Relaxed structures from a DFT study of these cases:
- a Ga vacancy near the interface of amorphous SiO2 on amorphous InGaZnO4
- a Ga vacancy with added 2 H near the interface of amorphous SiO2 on amorphous InGaZnO4

They can include metastable forms and reference structures, such as a clean host or a free molecule. Learned potentials proposed many of the starting structures, and made any amorphous part.

A periodic cell (Ga19H2In20O150Si35Zn20, net moment 1 μB), relaxed in r2SCAN:
246
Lattice="11 0 0 0 11 0 0 0 26.3236" pbc="T T T"
O 6.851 4.551 0.017
Si 9.288 10.123 0.103
O 7.591 9.992 0.187
O 4.624 10.313 0.349
O 6.672 1.908 0.411
O 9.708 0.59 0.492
O 4.601 3.784 0.587
Zn 0.456 5.81 0.627
O 1.544 7.491 0.558
Zn 8.789 2.192 0.707
O 2.066 2.577 0.749
Ga 6.272 0.177 0.79
O 1.912 10.454 0.817
In 5.423 5.814 0.969
O 9.564 6.037 1.1
O 9.987 9.062 1.146
O 6.752 7.428 1.169
Ga 0.849 8.837 1.905
Zn 2.962 3.967 1.971
In 8.71 7.607 2.062
In 1.762 1.09 2.196
O 9.037 3.233 2.293
O 1.044 4.825 2.281
Zn 4.521 9.521 2.527
O 6.107 10.922 2.58
O 4.312 5.475 2.705
O 2.528 8.559 2.856
Ga 10.643 3.74 2.978
O 3.433 0.025 3.201
O 6.052 3.007 3.184
O 10.803 7.609 3.174
O 0.644 10.401 3.173
O 3.149 2.617 3.377
O 0.479 2.175 3.493
Zn 3.56 7.087 3.632
Zn 7.876 2.603 3.682
In 4.962 1.353 3.833
Ga 5.591 4.646 3.84
O 8.126 8.676 3.799
O 7.088 5.752 3.998
Zn 0.709 6.049 3.981
O 5.053 8.313 3.997
Zn 7.281 10.408 4.123
Ga 2.195 9.983 4.167
O 8.512 0.891 4.431
O 10.256 4.702 4.573
In 10.647 0.687 4.744
Zn 6.705 7.53 4.731
O 2.393 6.269 4.929
In 9.919 8.339 4.959
Ga 2.537 2.343 5.103
O 1.878 0.644 5.398
O 5.764 10.983 5.35
O 4.858 4.808 5.512
O 7.329 3.238 5.653
In 8.29 5.16 5.651
O 2.735 9.099 5.68
O 4.352 2.179 5.776
Zn 4.823 9.235 5.838
O 10.872 9.901 5.84
O 1.888 3.709 6.152
Ga 3.174 5.075 6.238
O 0.216 7.075 6.174
O 8.563 7.24 6.173
Zn 10.908 3.811 6.331
O 10.221 1.981 6.365
Ga 1.943 7.626 6.499
In 8.076 1.392 6.564
O 6.1 7.931 6.672
Ga 5.65 3.56 6.768
O 8.303 10.31 6.954
Ga 4.743 0.838 7.073
In 2.101 10.575 7.304
O 9.52 4.892 7.358
O 3.189 6.524 7.386
Ga 7.634 8.658 7.53
O 6.684 4.981 7.641
O 4.325 10.119 7.588
O 6.176 1.795 7.71
Ga 10.163 6.697 7.687
Zn 10.123 9.952 7.691
O 4.078 4.048 7.91
O 3.088 1.308 8.049
Zn 5.324 6.635 7.957
O 1.635 8.654 8.166
Zn 10.508 1.8 8.396
O 0.443 0.117 8.473
O 8.585 2.256 8.498
Ga 2.625 3 8.519
O 9.353 8.222 8.463
O 0.788 3.279 8.729
Ga 8.02 4.107 8.713
O 0.485 6.112 8.867
O 6.962 9.12 9.235
In 2.353 7.01 9.417
O 4.486 7.584 9.464
Ga 6.787 1.498 9.646
In 4.909 9.579 9.656
Ga 10.896 4.571 9.764
O 6.677 3.335 9.95
Zn 4.975 4.289 9.863
O 9.088 4.76 10.048
Zn 1.029 9.67 10.006
O 5.256 0.564 10.145
O 3.327 2.99 10.297
In 8.585 9 10.53
O 3.467 5.602 10.566
O 2.929 10.045 10.636
O 10.264 10.235 10.62
O 6.222 5.855 10.657
In 3.3 1.038 10.944
O 7.945 1.05 11.027
H 8.951 6.303 10.973
O 1.453 8.015 11.124
O 10.177 2.615 11.344
O 0.749 4.945 11.345
H 6.799 5.445 11.402
Ga 4.78 6.708 11.359
O 9.245 7.126 11.433
Ga 10.537 0.821 11.579
Zn 2.583 4.222 11.579
In 8.172 3.133 11.702
O 1.354 1.199 11.876
O 4.763 8.452 12.033
O 5.72 2.494 12.439
In 0.298 6.79 12.372
O 7.561 9.235 12.382
O 7.517 4.848 12.603
In 2.747 8.928 12.711
Zn 7.935 0.233 12.838
Zn 0.141 3.734 12.777
O 3.699 0.866 13.067
O 4.529 5.692 13.112
O 9.928 10.964 13.184
Zn 8.458 7.658 13.277
Ga 5.859 9.117 13.431
Si 5.189 1.339 13.495
O 2.361 4.225 13.474
O 2.208 6.928 13.476
O 10.326 8.296 13.526
O 6.107 0.01 13.586
O 10.341 5.379 13.625
O 8.315 2.079 13.717
O 1.295 10.072 13.843
In 6.032 4.269 13.859
Si 3.083 5.621 13.936
In 1.746 1.256 13.957
Si 10.687 9.782 14.024
O 10.964 2.442 14.176
O 6.78 7.773 14.393
O 4.132 9.206 14.476
O 5.267 2.455 14.676
Si 9.459 2.4 14.821
Si 9.797 5.315 15.143
O 9.114 3.882 15.414
O 8.704 6.51 15.375
O 6.306 5.327 15.541
O 3.398 5.649 15.524
Si 7.079 6.703 15.616
O 10.15 9.903 15.554
O 2.372 1.81 15.773
O 9.55 1.406 16.091
O 0.053 5.511 16.134
Si 4.082 9.621 16.059
O 5.313 10.647 16.271
O 2.736 10.36 16.573
Si 9.391 10.884 16.59
O 7.808 10.605 16.673
O 4.386 3.678 17.008
Si 3.611 5.086 17.023
O 4.325 8.376 17.042
Si 2.526 0.911 17.079
O 6.752 7.356 17.062
Si 6.433 0.155 17.308
O 6.292 1.771 17.415
Si 0.576 5.389 17.64
O 2.127 4.923 17.683
Si 4.934 2.5 17.948
Si 5.341 7.432 17.866
O 1.237 1.021 18.043
O 3.777 1.369 18.021
O 4.527 6.043 17.974
O 10.015 10.658 18.061
O 0.447 6.876 18.286
O 10.638 4.381 18.5
O 6.263 10.564 18.809
Si 10.965 0.634 18.93
O 10.077 1.935 19.304
O 5.736 8.039 19.33
O 5.279 3.098 19.418
O 2.469 7.951 19.63
Si 0.992 7.283 19.735
Si 10.366 3.44 19.783
Si 5.728 9.558 19.939
O 4.176 9.836 20.324
O 0.443 10.927 20.295
O 3.105 4.144 20.475
O 0.016 8.34 20.478
O 1.111 5.952 20.637
O 0.673 3.393 20.738
Si 4.674 3.864 20.685
O 9.119 3.983 20.69
O 5.353 5.322 20.923
Si 3.207 8.679 20.88
Si 1.705 4.549 21.145
Si 0.534 9.663 21.275
O 6.535 9.739 21.327
O 3.985 7.547 21.749
O 2.057 9.387 21.77
O 4.89 2.986 22.026
Si 5.013 6.36 22.114
Si 8.78 3.926 22.269
O 7.479 3.013 22.547
O 6.425 7.005 22.523
O 10.679 9.931 22.6
O 1.878 4.716 22.741
Si 6.609 10.354 22.84
O 5.956 0.831 22.924
O 8.508 5.412 22.905
O 8.866 8.057 22.864
Si 6.037 2.43 23.013
O 10.092 3.407 23.06
O 8.193 10.598 23.121
Si 7.855 6.86 23.22
O 4.367 5.506 23.361
Si 9.355 9.523 23.389
Si 2.906 5.045 23.928
O 5.956 9.406 23.964
O 5.719 2.916 24.531
Si 10.524 3.439 24.624
O 0.699 2.345 24.834
O 2.942 3.678 24.812
O 2.394 6.34 24.776
O 7.632 6.883 24.842
O 9.677 9.519 24.97
O 2.969 0.927 25.224
O 10.879 4.933 25.216
O 2.839 9.093 25.154
O 9.108 3.182 25.414
Si 2.198 2.376 25.462
In 6.265 8.396 25.68
In 8.705 5.277 25.757
Si 2.76 7.573 25.768
Si 3.073 10.478 26.002
Si 5.898 3.228 26.105
O 4.323 7.304 26.261

A periodic cell (Ga19H2In20O150Si35Zn20, charge +4, net moment 1 μB), relaxed in r2SCAN:
246
Lattice="11 0 0 0 11 0 0 0 26.3236" pbc="T T T"
Si 9.318 10.116 0.112
O 7.622 10.008 0.228
O 6.723 1.92 0.427
O 4.622 10.31 0.363
O 9.795 0.56 0.538
Zn 8.863 2.161 0.536
Zn 0.484 5.803 0.531
O 1.582 7.479 0.544
O 4.65 3.777 0.574
O 2.046 2.564 0.699
Ga 6.28 0.187 0.757
O 1.924 10.412 0.794
In 5.468 5.82 0.904
O 9.595 5.99 1.048
O 10.018 9.04 1.147
O 6.767 7.448 1.166
Zn 3.02 3.948 1.848
Ga 0.872 8.833 1.831
In 8.733 7.569 1.988
In 1.743 1.069 2.119
O 9.183 3.158 2.179
O 1.091 4.819 2.239
Zn 4.464 9.555 2.435
O 6.075 10.972 2.563
O 4.357 5.505 2.672
Ga 10.725 3.723 2.921
O 2.522 8.565 2.851
O 10.826 7.584 3.146
O 3.403 0.044 3.216
O 0.628 10.422 3.153
O 3.191 2.651 3.293
O 6.11 3.014 3.257
Zn 7.908 2.476 3.369
O 0.6 2.213 3.61
Zn 3.595 7.102 3.573
In 4.933 1.383 3.803
Ga 5.594 4.67 3.811
Zn 0.79 6.049 3.846
O 8.143 8.638 3.78
O 7.101 5.761 3.95
O 5.046 8.398 3.99
Zn 7.281 10.366 3.974
Ga 2.175 9.98 4.145
O 8.5 0.881 4.325
O 10.291 4.667 4.548
Zn 6.681 7.535 4.633
In 10.619 0.653 4.716
Ga 2.374 2.341 4.924
O 2.412 6.277 4.902
In 9.937 8.275 4.909
O 5.872 0.098 5.377
O 1.812 0.632 5.418
O 4.861 4.863 5.503
In 8.39 5.117 5.471
O 4.204 2.17 5.712
O 2.719 9.111 5.68
O 7.284 3.334 5.84
Zn 4.863 9.276 5.798
O 10.813 9.867 5.832
O 1.819 3.665 6.132
Ga 3.127 5.035 6.179
O 0.23 7.031 6.18
O 8.628 7.141 6.185
Zn 10.849 3.725 6.271
In 7.873 1.313 6.383
O 10.066 1.941 6.36
Ga 1.952 7.603 6.433
O 6.13 7.914 6.628
Ga 5.575 3.588 6.718
Ga 4.615 0.836 6.959
O 8.225 10.311 7
In 2.013 10.532 7.27
O 9.376 4.841 7.429
O 3.197 6.507 7.36
Ga 7.598 8.645 7.547
Ga 10.09 6.688 7.615
Zn 10.045 9.918 7.64
O 4.365 10.111 7.561
O 5.951 1.887 7.662
O 3.916 3.996 7.786
Zn 5.244 6.674 7.845
O 3.028 1.198 8.132
O 6.404 4.88 8.055
O 1.638 8.624 8.167
Zn 10.368 1.69 8.311
Ga 2.514 2.923 8.355
O 0.347 0.047 8.5
O 8.344 2.08 8.473
O 9.309 8.19 8.476
Ga 8.024 4.017 8.628
O 0.702 3.158 8.694
O 0.45 6.131 8.86
In 2.408 6.993 9.344
O 6.949 9.057 9.283
Ga 6.665 1.617 9.374
O 4.546 7.597 9.47
Zn 4.939 4.181 9.58
In 4.924 9.639 9.642
Ga 0.088 4.573 9.707
Zn 0.99 9.602 9.946
O 9.304 4.162 10.052
O 3.263 2.986 10.184
O 6.656 3.304 10.181
O 5.465 0.579 10.252
O 3.696 5.524 10.441
H 9.304 3.235 10.488
In 8.571 8.945 10.543
O 2.885 10.075 10.553
In 3.148 1.059 10.778
O 10.284 10.08 10.779
O 1.593 7.931 11.118
O 9.084 1.845 11.21
O 6.603 6.311 11.171
H 8.886 6.326 11.276
Ga 4.732 6.841 11.314
O 0.81 4.867 11.374
Zn 2.734 4.258 11.531
O 9.308 7.164 11.518
Ga 10.432 0.689 11.703
O 1.156 1.35 11.814
O 4.782 8.636 11.901
In 7.532 2.791 12.174
O 6.693 5.358 12.157
O 7.938 4.946 12.31
In 0.325 6.849 12.369
O 7.641 9.361 12.462
In 2.784 9.005 12.685
O 3.587 0.845 12.862
O 5.591 2.675 12.86
O 4.415 6.081 13.029
Zn 0.501 3.975 13.11
Zn 8.547 7.864 13.429
Ga 5.84 9.148 13.363
O 9.938 10.929 13.39
O 6.051 0.061 13.485
Zn 8 0.064 13.534
O 2.485 4.367 13.46
Si 4.993 1.293 13.569
O 10.36 5.453 13.636
O 10.414 8.301 13.645
O 2.072 7.079 13.675
O 1.345 10.114 13.811
In 1.712 1.248 13.921
O 10.846 2.451 13.944
Si 3.094 5.852 13.918
O 8.194 1.993 14.045
Si 10.79 9.763 14.178
O 6.734 7.756 14.277
O 4.168 9.257 14.411
Si 9.521 2.441 14.912
In 5.143 3.788 14.86
O 4.639 1.855 15.028
O 6.555 5.13 14.956
Si 9.809 5.408 15.162
O 8.659 6.557 15.306
O 9.219 3.935 15.447
Si 7.003 6.587 15.404
O 3.609 5.548 15.474
O 10.328 9.902 15.718
O 1.964 1.885 15.803
Si 4.117 9.646 16.017
O 9.818 1.445 16.136
O 0.05 5.683 16.131
O 5.459 10.484 16.303
O 2.806 10.49 16.408
O 7.916 10.769 16.501
Si 9.52 10.945 16.675
O 6.527 7.055 16.859
O 4.216 8.332 16.938
Si 2.428 0.961 17.037
O 4.499 3.781 16.99
Si 3.554 5.138 17.091
Si 6.536 0.172 17.272
O 6.275 1.785 17.352
O 2.059 4.879 17.576
Si 0.539 5.491 17.651
Si 5.258 7.441 17.799
O 3.702 1.492 17.908
Si 4.944 2.494 17.962
O 1.253 0.858 18.123
O 4.378 6.101 18.065
O 9.942 10.705 18.195
O 0.561 6.972 18.281
O 10.568 4.508 18.47
O 6.478 10.622 18.786
Si 10.946 0.676 19.036
O 5.841 8.113 19.146
O 10.102 2.038 19.238
O 5.284 3.111 19.398
O 2.575 8.047 19.596
Si 1.105 7.378 19.741
Si 10.344 3.537 19.755
Si 5.869 9.591 19.875
O 4.317 9.897 20.223
O 3.123 4.132 20.43
O 0.354 0.053 20.452
O 0.138 8.434 20.482
O 1.231 6.029 20.608
O 0.673 3.493 20.665
Si 4.689 3.882 20.689
O 9.098 4.061 20.661
Si 3.322 8.785 20.838
O 5.352 5.349 20.885
Si 1.742 4.593 21.115
Si 0.624 9.736 21.334
O 6.646 9.694 21.28
O 4.086 7.636 21.702
O 2.192 9.54 21.711
O 4.917 2.998 22.015
Si 5.049 6.398 22.084
Si 8.802 3.95 22.248
O 7.504 3.041 22.525
O 6.482 6.994 22.491
O 1.907 4.713 22.713
O 10.831 9.861 22.716
O 6.038 0.823 22.824
O 8.926 8.053 22.849
Si 6.717 10.355 22.783
Si 6.079 2.418 22.977
O 10.145 3.409 22.97
O 8.556 5.408 22.968
O 8.304 10.607 23.051
Si 7.9 6.875 23.209
O 4.381 5.545 23.322
Si 9.43 9.509 23.389
Si 2.937 5.04 23.898
O 6.062 9.439 23.937
O 5.751 2.853 24.515
Si 10.57 3.428 24.53
O 0.728 2.322 24.759
O 2.981 3.668 24.784
O 2.417 6.312 24.781
O 7.661 6.908 24.834
O 9.662 9.499 24.987
O 2.865 9.079 25.12
O 2.988 0.909 25.207
O 10.918 4.91 25.159
O 9.133 3.172 25.293
Si 2.216 2.363 25.403
In 6.32 8.409 25.643
In 8.746 5.266 25.66
Si 2.796 7.561 25.74
Si 3.083 10.459 25.963
Si 5.942 3.22 26.07
O 4.36 7.316 26.239
O 6.892 4.545 26.294

A periodic cell (Ga19H2In20O150Si35Zn20, charge +4, net moment 1 μB), relaxed in r2SCAN:
246
Lattice="11 0 0 0 11 0 0 0 26.3236" pbc="T T T"
Si 9.385 10.105 0.114
O 7.709 10.071 0.189
O 6.728 1.899 0.349
O 4.626 10.293 0.362
Zn 0.525 5.731 0.522
O 9.921 0.57 0.626
Zn 8.766 2.155 0.569
O 4.614 3.709 0.625
O 1.641 7.4 0.566
Ga 6.281 0.174 0.723
O 1.944 2.424 0.698
O 1.873 10.319 0.756
In 5.477 5.802 0.954
O 9.631 5.961 1.042
O 10.068 9.018 1.125
O 6.805 7.451 1.153
In 0.832 0.889 1.66
Zn 2.972 3.658 1.906
Ga 0.97 8.703 1.87
In 8.773 7.54 1.972
O 9.178 3.175 2.152
O 1.135 4.76 2.209
Zn 4.543 9.644 2.493
O 6.178 10.97 2.517
O 4.478 5.583 2.731
O 2.646 8.614 2.831
Ga 10.742 3.711 2.899
O 10.945 7.518 3.116
O 6.205 2.991 3.237
O 0.62 10.322 3.164
O 3.543 0.148 3.289
O 0.563 2.112 3.377
Zn 8.001 2.511 3.478
O 3.465 3.02 3.635
Zn 3.718 7.167 3.594
O 8.256 8.595 3.746
Ga 5.603 4.607 3.836
Zn 0.916 5.982 3.83
In 5.082 1.375 3.906
Zn 7.435 10.348 3.872
O 7.142 5.726 3.991
O 5.143 8.473 4.018
Ga 2.278 10.098 4.066
O 8.65 0.867 4.282
O 10.38 4.635 4.541
Zn 6.732 7.522 4.609
In 10.722 0.68 4.751
O 2.529 6.258 4.887
In 10.069 8.275 4.87
Ga 2.613 2.313 5.057
O 6.199 0.073 5.3
O 1.826 0.696 5.44
In 8.451 5.13 5.5
O 4.978 4.794 5.572
O 2.769 9.176 5.627
O 7.409 3.288 5.794
Zn 5.033 9.442 5.798
O 4.337 2.022 5.894
O 10.818 9.885 5.866
O 0.357 7.027 6.138
Ga 3.253 5.038 6.169
O 8.729 7.179 6.17
In 7.912 1.242 6.34
O 1.949 3.632 6.316
Zn 10.923 3.734 6.277
O 10.145 1.951 6.359
Ga 2.084 7.623 6.375
O 6.199 7.953 6.586
Ga 5.767 3.6 6.808
In 2.107 10.532 7.243
O 3.322 6.508 7.33
O 8.281 10.378 7.26
Ga 4.66 0.977 7.397
O 9.529 4.855 7.402
Ga 7.718 8.594 7.489
Ga 10.244 6.674 7.586
O 4.414 10.181 7.582
O 6.201 1.897 7.744
Zn 10.131 9.922 7.697
O 4.082 3.954 7.901
Zn 5.389 6.714 7.877
O 6.606 4.965 7.975
O 1.737 8.616 8.122
O 2.987 1.26 8.29
Zn 10.482 1.701 8.288
Ga 2.507 3.045 8.339
O 9.451 8.146 8.444
O 0.463 0.056 8.522
O 8.602 2.256 8.587
Ga 8.132 4.115 8.688
O 0.702 3.193 8.822
O 0.597 6.106 8.857
O 6.982 8.77 9.228
In 2.514 6.976 9.292
Ga 7.08 1.513 9.493
O 4.574 7.605 9.495
Zn 4.943 3.993 9.717
In 5.048 9.63 9.686
Ga 0.078 4.625 9.782
Zn 1.054 9.533 9.88
O 5.662 0.545 10.092
O 6.729 3.291 10.141
O 9.227 4.715 10.139
O 3.176 3.023 10.261
O 3.797 5.5 10.487
In 8.614 8.672 10.463
H 9.116 5.612 10.633
O 2.916 10.097 10.561
In 2.846 1.087 10.712
O 10.301 9.883 10.699
O 1.688 7.925 11.063
O 8.487 1.199 11.222
Ga 4.717 6.873 11.359
O 0.764 4.914 11.483
O 9.304 6.949 11.484
Ga 10.252 0.499 11.556
Zn 2.733 4.337 11.586
O 6.659 6.681 11.58
O 0.904 1.307 11.725
O 6.776 5.355 11.679
O 4.74 8.655 11.933
In 7.448 2.838 12.102
In 0.278 6.969 12.227
O 7.527 9.312 12.299
O 7.687 4.961 12.593
In 2.762 9.062 12.667
O 3.425 0.924 12.814
O 5.467 2.729 12.753
Zn 7.883 0.132 12.997
H 9.361 5.383 13.113
O 4.39 6.085 13.081
Zn 0.552 4.042 13.241
Zn 8.438 7.821 13.2
O 9.842 10.896 13.319
O 5.928 0.1 13.353
Ga 5.816 9.181 13.382
Si 4.876 1.342 13.479
O 2.457 4.42 13.523
O 1.986 7.105 13.627
O 10.297 8.242 13.623
O 10.122 5.448 13.728
In 1.515 1.204 13.846
O 1.227 10.075 13.766
O 8.103 2.024 13.929
O 10.722 2.528 13.907
Si 3.041 5.928 13.951
Si 10.657 9.721 14.128
O 6.803 7.846 14.327
O 4.129 9.258 14.429
In 5.113 3.846 14.749
Si 9.388 2.408 14.86
O 4.625 1.908 14.961
O 6.455 5.242 15.015
Si 9.636 5.349 15.371
O 9.052 3.869 15.505
O 3.516 5.689 15.511
Si 6.944 6.682 15.481
O 8.586 6.529 15.595
O 1.906 1.963 15.663
O 10.209 9.853 15.667
O 9.708 1.383 16.045
Si 4.042 9.701 16.022
O 0.032 5.531 16.113
O 5.391 10.522 16.312
O 2.731 10.585 16.326
O 7.846 10.713 16.653
Si 9.443 10.897 16.652
Si 2.375 1.074 16.923
O 4.525 3.861 16.915
O 6.386 7.196 16.884
O 4.066 8.433 17.015
Si 3.531 5.173 17.079
Si 6.453 0.189 17.317
O 6.246 1.812 17.341
O 2.058 4.791 17.57
Si 0.547 5.396 17.654
O 3.648 1.595 17.796
Si 5.122 7.524 17.842
Si 4.916 2.56 17.893
O 1.198 1.031 18.009
O 4.289 6.151 18.089
O 9.998 10.68 18.135
O 0.571 6.889 18.257
O 10.554 4.434 18.47
O 6.292 10.692 18.847
Si 10.967 0.679 18.968
O 5.72 8.162 19.2
O 10.056 1.978 19.283
O 5.217 3.166 19.345
Si 1.054 7.328 19.737
O 2.538 7.976 19.652
Si 10.322 3.482 19.774
Si 5.749 9.632 19.939
O 0.502 0.007 20.319
O 4.202 9.893 20.343
O 3.093 4.2 20.436
O 0.067 8.412 20.413
O 1.115 5.997 20.643
O 0.66 3.448 20.673
Si 4.657 3.904 20.666
O 9.075 4.03 20.664
O 5.362 5.347 20.905
Si 3.253 8.718 20.914
Si 1.696 4.579 21.133
Si 0.577 9.71 21.264
O 6.572 9.719 21.323
O 4.051 7.589 21.766
O 2.086 9.412 21.784
O 4.879 2.98 21.969
Si 5.039 6.365 22.126
Si 8.768 3.941 22.25
O 7.451 3.061 22.542
O 6.458 6.982 22.561
O 10.701 9.962 22.571
O 1.875 4.669 22.731
Si 6.64 10.367 22.831
O 5.968 0.836 22.869
O 8.566 5.418 22.942
O 8.899 8.085 22.896
Si 6.019 2.434 22.977
O 10.098 3.37 22.973
O 8.218 10.625 23.125
Si 7.903 6.87 23.234
O 4.366 5.474 23.334
Si 9.394 9.564 23.378
Si 2.916 4.991 23.91
O 5.995 9.445 23.987
O 5.67 2.889 24.504
Si 10.543 3.374 24.526
O 0.695 2.252 24.743
O 2.937 3.624 24.812
O 2.407 6.273 24.778
O 7.697 6.886 24.861
O 9.781 9.631 24.954
O 2.895 9.027 25.131
O 2.962 0.854 25.197
O 10.902 4.846 25.16
O 9.117 3.108 25.307
Si 2.185 2.301 25.398
In 8.737 5.218 25.691
Si 2.831 7.508 25.738
In 6.317 8.375 25.652
Si 3.086 10.415 25.975
Si 5.89 3.206 26.068
O 4.401 7.249 26.195
O 6.851 4.528 26.289

A periodic cell (Ga19H2In20O150Si35Zn20, charge +4, net moment 1 μB), relaxed in r2SCAN:
246
Lattice="11 0 0 0 11 0 0 0 26.3236" pbc="T T T"
Si 9.408 10.055 0.107
O 7.735 10.029 0.16
O 6.751 1.861 0.33
O 4.683 10.23 0.303
Zn 0.534 5.683 0.514
O 9.939 0.525 0.612
Zn 8.792 2.123 0.565
O 4.637 3.67 0.614
O 1.642 7.359 0.553
Ga 6.309 0.135 0.701
O 1.995 2.362 0.686
O 1.946 10.265 0.756
In 5.475 5.77 0.955
O 9.633 5.938 1.004
O 10.076 8.976 1.137
O 6.747 7.459 1.163
In 0.856 0.809 1.609
Zn 3.02 3.578 1.926
In 8.735 7.5 1.913
Ga 1.009 8.625 1.885
O 9.191 3.152 2.15
O 1.175 4.679 2.175
Zn 4.647 9.518 2.536
O 6.215 10.88 2.489
O 4.446 5.5 2.722
O 2.732 8.525 2.812
Ga 10.799 3.604 2.862
O 0.021 7.437 3.119
O 0.685 10.231 3.143
O 6.2 2.913 3.168
O 0.581 1.997 3.309
O 3.671 10.986 3.412
Zn 8.007 2.446 3.458
O 3.494 2.893 3.667
Zn 3.753 7.085 3.655
O 8.281 8.527 3.706
Ga 5.624 4.538 3.788
Zn 0.985 5.886 3.785
Zn 7.534 10.301 3.808
In 5.145 1.304 3.935
O 7.154 5.643 3.893
O 5.21 8.346 4.118
Ga 2.315 9.983 4.057
O 8.719 0.816 4.241
O 10.501 4.516 4.518
In 10.776 0.601 4.726
Zn 6.855 7.421 4.69
In 10.054 8.14 4.846
O 2.528 6.193 4.939
Ga 2.709 2.221 5.145
O 6.327 0.012 5.25
In 8.553 4.938 5.304
O 1.85 0.627 5.454
O 5.021 4.735 5.548
O 7.426 3.183 5.638
O 2.686 9.062 5.635
Zn 5.097 9.527 5.718
O 10.712 9.796 5.838
O 4.403 1.913 6.001
O 8.682 6.916 5.99
Ga 3.32 5.005 6.212
O 0.268 6.923 6.195
In 8.003 1.205 6.32
O 10.221 1.898 6.326
O 2.015 3.582 6.346
Zn 10.992 3.685 6.325
Ga 1.958 7.555 6.4
Ga 5.728 3.397 6.679
O 6.259 7.989 6.692
In 2.157 10.468 7.242
O 9.517 4.724 7.405
H 6.995 5.575 7.44
O 3.2 6.476 7.396
O 8.289 10.436 7.407
O 4.373 10.103 7.53
Ga 10.068 6.572 7.58
Ga 4.727 0.907 7.721
O 6.303 1.856 7.66
Ga 7.554 8.796 7.731
Zn 10.136 9.818 7.697
Zn 4.862 7.448 7.798
O 4.141 3.922 7.882
O 6.77 4.762 7.917
O 1.652 8.561 8.146
O 2.95 1.237 8.347
Zn 10.564 1.646 8.267
Ga 2.519 3.055 8.319
O 9.218 8.059 8.411
O 8.651 2.047 8.498
O 0.488 10.977 8.498
Ga 8.282 3.895 8.735
O 0.715 3.195 8.809
O 0.372 6.083 8.956
In 2.302 6.899 9.376
O 6.844 8.986 9.436
Ga 7.128 1.425 9.468
O 4.304 7.765 9.58
O 5.458 0.642 9.716
Zn 4.927 3.964 9.727
Ga 10.939 4.538 9.878
Zn 1.006 9.533 9.898
O 6.708 3.224 10.011
In 4.891 9.703 9.991
O 3.14 3.078 10.237
O 9.209 4.161 10.32
O 3.784 5.526 10.47
In 8.516 8.648 10.583
O 10.21 9.891 10.644
In 2.612 1.178 10.684
O 2.83 10.179 10.707
O 8.35 1.151 11.146
O 1.608 7.978 11.1
O 6.911 5.519 11.401
O 6.596 6.832 11.376
Ga 4.673 6.881 11.379
Ga 10.149 0.494 11.513
O 0.778 4.99 11.488
Zn 2.726 4.362 11.598
O 0.749 1.4 11.698
O 9.229 7.09 11.716
In 7.674 3.064 11.896
O 4.702 8.671 12
In 0.216 7.027 12.274
O 7.48 9.423 12.413
O 7.537 5.172 12.527
O 5.61 2.869 12.637
O 3.377 1.249 12.725
In 2.703 9.081 12.733
Zn 7.794 0.293 13.015
H 9.326 5.574 13.089
O 4.406 6.047 13.09
O 5.813 0.211 13.213
Zn 0.499 4.126 13.204
Si 4.882 1.549 13.346
O 9.788 10.962 13.298
Zn 8.466 8 13.371
Ga 5.789 9.278 13.437
O 2.42 4.457 13.531
O 2.012 7.143 13.619
O 10.077 5.524 13.725
O 10.366 8.346 13.733
In 1.534 1.349 13.849
O 8.162 2.194 13.788
O 1.229 10.232 13.752
O 10.763 2.627 13.99
Si 3.036 5.94 13.958
Si 10.67 9.86 14.143
O 6.782 7.981 14.431
O 4.092 9.339 14.446
In 5.225 3.988 14.641
Si 9.367 2.527 14.846
O 4.677 2.076 14.853
O 6.53 5.36 15.059
Si 9.63 5.444 15.377
O 9.013 3.976 15.505
O 3.529 5.75 15.508
O 8.628 6.665 15.627
Si 6.977 6.799 15.551
O 1.94 2.014 15.693
O 10.265 10.03 15.685
Si 4.034 9.766 16.047
O 9.578 1.502 16.052
O 0.042 5.575 16.1
O 5.386 10.604 16.272
O 2.721 10.625 16.394
Si 9.422 0.005 16.665
O 7.84 10.715 16.658
O 4.578 3.914 16.88
Si 2.386 1.133 16.959
O 6.426 7.245 16.976
O 4.106 8.491 17.025
Si 3.556 5.193 17.06
Si 6.45 0.222 17.309
O 6.279 1.847 17.325
O 2.078 4.788 17.535
Si 0.581 5.425 17.634
O 3.682 1.655 17.794
Si 4.955 2.62 17.861
Si 5.12 7.56 17.881
O 1.209 1.121 18.049
O 4.275 6.189 18.084
O 9.983 10.786 18.143
O 0.653 6.916 18.238
O 10.568 4.493 18.465
O 6.261 10.708 18.829
Si 10.968 0.752 18.992
O 10.047 2.044 19.313
O 5.27 3.216 19.317
O 5.687 8.186 19.255
Si 1.115 7.36 19.723
O 2.593 8.027 19.663
Si 10.331 3.552 19.777
Si 5.756 9.668 19.961
O 0.498 0.043 20.326
O 3.12 4.184 20.409
O 0.106 8.436 20.38
O 4.229 9.946 20.421
Si 4.688 3.921 20.646
O 1.186 6.033 20.637
O 0.676 3.493 20.658
O 9.104 4.118 20.686
O 5.356 5.379 20.897
Si 3.277 8.755 20.953
Si 1.737 4.598 21.114
Si 0.584 9.732 21.252
O 6.629 9.75 21.313
O 4.061 7.614 21.808
O 2.086 9.439 21.797
O 4.923 2.992 21.945
Si 5.047 6.378 22.136
Si 8.797 3.948 22.266
O 7.487 3.051 22.52
O 10.688 9.96 22.549
O 6.481 6.97 22.559
O 1.912 4.655 22.712
Si 6.656 10.366 22.837
O 5.993 0.839 22.869
O 8.919 8.061 22.906
Si 6.051 2.437 22.961
O 10.128 3.352 22.967
O 8.575 5.394 23.034
O 8.226 10.601 23.185
O 4.389 5.47 23.34
Si 7.908 6.866 23.265
Si 9.412 9.541 23.389
Si 2.941 4.961 23.903
O 5.976 9.428 23.958
O 5.71 2.897 24.49
Si 10.57 3.332 24.523
O 0.724 2.212 24.74
O 2.965 3.582 24.789
O 2.404 6.228 24.774
O 7.686 6.898 24.888
O 9.838 9.585 24.956
O 2.909 8.98 25.106
O 2.994 0.807 25.172
O 10.926 4.803 25.157
O 9.14 3.063 25.295
Si 2.222 2.257 25.384
In 8.748 5.184 25.646
In 6.264 8.372 25.643
Si 2.83 7.466 25.725
Si 3.13 10.367 25.948
Si 5.92 3.18 26.062
O 4.396 7.2 26.182
O 6.876 4.504 26.302
